Relaxed structures: P63/mmc WSe2(0001) on I4/mmm SnF4(001)

9 cells of WSe2(0001) on 5 of SnF4(001), with [1-100] along [110]; the film is strained by +0.6% and −3.2% in the plane and +1.0% along its normal. The learned potential PET-MAD placed the film on the substrate, for up to three pairs of terminations. DFT then relaxed up to 6 Å on each side of the interface, with the rest of the substrate held and the rest of the film rigid, and the same atoms of each slab alone.

The interface (100 F, 72 Se, 25 Sn and 36 W atoms), relaxed in r2SCAN+rVV10:
233
Lattice="4.0647 4.0647 0 -12.1941 8.1294 0 0 0 60.48" pbc="T T F"
F -4.076 4.065 7.716
F -0.011 4.065 7.716
F 4.053 4.065 7.716
F -8.141 8.13 7.716
F -4.076 8.13 7.716
F -0.002 2.03 9.579
Sn -4.068 4.061 9.594
F -2.037 4.061 9.579
Sn -0.004 4.061 9.594
F 2.028 4.061 9.579
Sn 4.061 4.061 9.594
F -8.131 6.095 9.579
F -4.066 6.095 9.579
F -0.002 6.095 9.579
F -10.166 8.126 9.579
Sn -8.133 8.126 9.594
F -6.101 8.126 9.579
Sn -4.068 8.126 9.594
F -2.037 8.126 9.579
F -8.131 10.159 9.579
F -0.004 0.002 11.484
F -4.069 4.067 11.484
F -0.004 4.067 11.484
F -8.133 8.132 11.484
F -4.069 8.132 11.484
F -2.034 2.034 11.617
F 2.03 2.034 11.617
F -6.099 6.099 11.617
F -2.034 6.099 11.617
F -6.099 10.163 11.617
Sn -2.032 2.032 13.508
F 0 2.032 13.508
Sn 2.032 2.032 13.508
F -6.097 4.065 13.508
F -2.032 4.065 13.508
F 2.032 4.065 13.508
F -8.129 6.097 13.508
Sn -6.097 6.097 13.508
F -4.065 6.097 13.508
Sn -2.032 6.097 13.508
F 0 6.097 13.508
F -10.162 8.129 13.508
F -6.097 8.129 13.508
F -8.129 10.162 13.508
Sn -6.097 10.162 13.508
F 0 0 15.411
F -2.032 2.032 15.408
F 2.032 2.032 15.408
F -4.065 4.065 15.411
F 0 4.065 15.411
F -6.097 6.097 15.408
F -2.032 6.097 15.408
F -8.129 8.129 15.411
F -4.065 8.129 15.411
F -6.097 10.162 15.408
Sn 0 0 17.311
F 0 2.032 17.311
F -6.097 4.065 17.311
Sn -4.065 4.065 17.311
F -2.032 4.065 17.311
Sn 0 4.065 17.311
F 2.032 4.065 17.311
F -8.129 6.097 17.311
F -4.065 6.097 17.311
F 0 6.097 17.311
F -10.162 8.129 17.311
Sn -8.129 8.129 17.311
F -6.097 8.129 17.311
Sn -4.065 8.129 17.311
F -8.129 10.162 17.311
F 0 0 19.211
F -2.032 2.032 19.214
F 2.032 2.032 19.214
F -4.065 4.065 19.211
F 0 4.065 19.211
F -6.097 6.097 19.214
F -2.032 6.097 19.214
F -8.129 8.129 19.211
F -4.065 8.129 19.211
F -6.097 10.162 19.214
Sn -2.032 2.032 21.114
F 0 2.032 21.114
Sn 2.032 2.032 21.114
F -6.097 4.065 21.114
F -2.032 4.065 21.114
F 2.032 4.065 21.114
F -8.129 6.097 21.114
Sn -6.097 6.097 21.114
F -4.065 6.097 21.114
Sn -2.032 6.097 21.114
F 0 6.097 21.114
F -10.162 8.129 21.114
F -6.097 8.129 21.114
F -8.129 10.162 21.114
Sn -6.097 10.162 21.114
F -2.03 2.036 23.014
F 2.034 2.033 23.014
F -4.077 4.056 23.033
F 0.007 4.075 23.027
F -6.095 6.103 23.013
F -2.033 6.095 23.014
F -12.186 8.133 23.038
F -8.142 8.126 23.035
F -4.049 8.148 23.036
F -6.098 10.162 23.014
Sn 0.002 0.008 24.924
Sn -4.06 4.073 24.92
Sn 0.003 4.072 24.913
Sn -8.126 8.137 24.921
Sn -4.063 8.135 24.923
F 0.015 2.039 24.978
F -6.094 4.071 25.019
F -2.028 4.06 24.967
F 2.034 4.083 24.982
F -8.122 6.103 25.015
F -4.06 6.104 24.959
F -0.007 6.106 25.005
F -10.158 8.122 25.01
F -6.095 8.14 24.959
F -8.139 10.17 24.981
F -0.014 0.015 26.812
F -4.022 4.111 26.805
F -0.002 4.061 26.799
F -4.104 8.097 26.81
F -8.09 8.164 26.807
Se 0.536 1.554 29.502
Se -1.729 3.806 29.5
Se 1.443 4.713 29.502
Se -7.138 5.168 29.503
Se -3.981 6.065 29.498
Se -0.824 6.962 29.502
Se -9.409 7.418 29.502
Se -6.239 8.325 29.499
Se -8.499 10.576 29.5
W -1.281 1.992 31.184
W 1.882 2.896 31.183
W -3.543 4.248 31.18
W -0.378 5.149 31.181
W -5.794 6.511 31.182
W -2.638 7.411 31.181
W -11.222 7.863 31.181
W -8.057 8.763 31.18
W -4.894 9.669 31.181
Se 0.535 1.55 32.863
Se -1.726 3.808 32.861
Se 1.438 4.711 32.863
Se -7.141 5.165 32.861
Se -3.981 6.066 32.861
Se -0.822 6.967 32.86
Se -9.403 7.42 32.86
Se -6.24 8.325 32.862
Se -8.498 10.58 32.861
Se -3.007 2.51 36.228
Se 0.155 3.414 36.228
Se 3.316 4.317 36.228
Se -5.265 4.769 36.228
Se -2.103 5.672 36.228
Se -7.523 7.027 36.228
Se -4.362 7.93 36.228
Se -9.781 9.285 36.228
Se -6.62 10.188 36.228
W -1.19 2.069 37.911
W 1.972 2.972 37.911
W -3.448 4.327 37.911
W -0.286 5.231 37.911
W -5.706 6.585 37.911
W -2.544 7.489 37.911
W -11.125 7.94 37.911
W -7.964 8.844 37.911
W -4.803 9.747 37.911
Se -3.006 2.511 39.593
Se 0.155 3.415 39.593
Se 3.317 4.318 39.593
Se -5.264 4.769 39.593
Se -2.103 5.673 39.593
Se -7.522 7.028 39.593
Se -4.361 7.931 39.593
Se -9.781 9.286 39.593
Se -6.619 10.189 39.593
Se -1.2 2.063 42.83
Se 1.961 2.966 42.83
Se -3.458 4.321 42.83
Se -0.297 5.224 42.83
Se -5.716 6.579 42.83
Se -2.555 7.482 42.83
Se -11.136 7.934 42.83
Se -7.975 8.837 42.83
Se -4.813 9.741 42.83
W -3.017 2.505 44.511
W 0.144 3.408 44.511
W 3.306 4.312 44.511
W -5.275 4.763 44.511
W -2.114 5.666 44.511
W -7.534 7.021 44.511
W -4.372 7.925 44.511
W -9.792 9.279 44.511
W -6.63 10.183 44.511
Se -1.2 2.062 46.193
Se 1.962 2.965 46.193
Se -3.458 4.32 46.193
Se -0.296 5.224 46.193
Se -5.716 6.579 46.193
Se -2.554 7.482 46.193
Se -11.136 7.933 46.193
Se -7.974 8.837 46.193
Se -4.813 9.74 46.193
Se -3.013 2.506 49.509
Se 0.149 3.409 49.509
Se 3.31 4.313 49.509
Se -5.271 4.764 49.509
Se -2.11 5.668 49.509
Se -7.529 7.022 49.509
Se -4.368 7.926 49.509
Se -9.787 9.281 49.509
Se -6.626 10.184 49.509
W -1.195 2.066 51.186
W 1.966 2.969 51.186
W -3.454 4.324 51.186
W -0.292 5.227 51.186
W -5.712 6.582 51.186
W -2.55 7.485 51.186
W -11.131 7.937 51.186
W -7.97 8.84 51.186
W -4.809 9.743 51.186
Se -3.008 2.508 52.867
Se 0.153 3.412 52.867
Se 3.315 4.315 52.867
Se -5.266 4.766 52.867
Se -2.105 5.67 52.867
Se -7.525 7.025 52.867
Se -4.363 7.928 52.867
Se -9.783 9.283 52.867
Se -6.621 10.186 52.867

The strained slab of P63/mmc WSe2(0001) alone (72 Se and 36 W atoms), relaxed in r2SCAN+rVV10:
108
Lattice="4.0647 4.0647 0 -12.1941 8.1294 0 0 0 38.4" pbc="T T F"
Se 0.575 1.568 7.535
Se -1.683 3.826 7.535
Se 1.479 4.729 7.535
Se -7.102 5.181 7.535
Se -3.941 6.084 7.535
Se -0.78 6.987 7.535
Se -9.361 7.439 7.535
Se -6.199 8.343 7.535
Se -8.457 10.601 7.535
W -1.241 2.01 9.214
W 1.921 2.913 9.214
W -3.499 4.268 9.214
W -0.337 5.171 9.214
W -5.757 6.526 9.214
W -2.595 7.429 9.214
W -11.177 7.881 9.214
W -8.015 8.784 9.214
W -4.854 9.688 9.214
Se 0.576 1.568 10.893
Se -1.683 3.826 10.893
Se 1.479 4.729 10.893
Se -7.102 5.181 10.893
Se -3.941 6.084 10.893
Se -0.779 6.987 10.893
Se -9.36 7.439 10.893
Se -6.199 8.342 10.893
Se -8.457 10.6 10.893
Se -3.013 2.481 14.169
Se 0.149 3.385 14.169
Se 3.31 4.288 14.169
Se -5.271 4.74 14.169
Se -2.109 5.643 14.169
Se -7.529 6.998 14.169
Se -4.368 7.901 14.169
Se -9.787 9.256 14.169
Se -6.626 10.159 14.169
W -1.195 2.04 15.852
W 1.966 2.943 15.852
W -3.454 4.298 15.852
W -0.292 5.202 15.852
W -5.712 6.556 15.852
W -2.55 7.46 15.852
W -11.131 7.911 15.852
W -7.97 8.815 15.852
W -4.809 9.718 15.852
Se -3.012 2.482 17.534
Se 0.15 3.385 17.534
Se 3.311 4.289 17.534
Se -5.27 4.74 17.534
Se -2.109 5.644 17.534
Se -7.528 6.999 17.534
Se -4.367 7.902 17.534
Se -9.787 9.257 17.534
Se -6.625 10.16 17.534
Se -1.206 2.034 20.771
Se 1.955 2.937 20.771
Se -3.464 4.292 20.771
Se -0.303 5.195 20.771
Se -5.722 6.55 20.771
Se -2.561 7.453 20.771
Se -11.142 7.905 20.771
Se -7.981 8.808 20.771
Se -4.819 9.712 20.771
W -3.023 2.476 22.452
W 0.138 3.379 22.452
W 3.3 4.282 22.452
W -5.281 4.734 22.452
W -2.12 5.637 22.452
W -7.54 6.992 22.452
W -4.378 7.896 22.452
W -9.798 9.25 22.452
W -6.636 10.154 22.452
Se -1.206 2.033 24.134
Se 1.956 2.936 24.134
Se -3.464 4.291 24.134
Se -0.302 5.195 24.134
Se -5.722 6.55 24.134
Se -2.56 7.453 24.134
Se -11.141 7.904 24.134
Se -7.98 8.808 24.134
Se -4.819 9.711 24.134
Se -3.019 2.477 27.45
Se 0.143 3.38 27.45
Se 3.304 4.284 27.45
Se -5.277 4.735 27.45
Se -2.115 5.638 27.45
Se -7.535 6.993 27.45
Se -4.374 7.897 27.45
Se -9.793 9.252 27.45
Se -6.632 10.155 27.45
W -1.201 2.037 29.127
W 1.96 2.94 29.127
W -3.459 4.295 29.127
W -0.298 5.198 29.127
W -5.718 6.553 29.127
W -2.556 7.456 29.127
W -11.137 7.908 29.127
W -7.976 8.811 29.127
W -4.814 9.714 29.127
Se -3.014 2.479 30.808
Se 0.147 3.383 30.808
Se 3.309 4.286 30.808
Se -5.272 4.737 30.808
Se -2.111 5.641 30.808
Se -7.53 6.996 30.808
Se -4.369 7.899 30.808
Se -9.789 9.254 30.808
Se -6.627 10.157 30.808
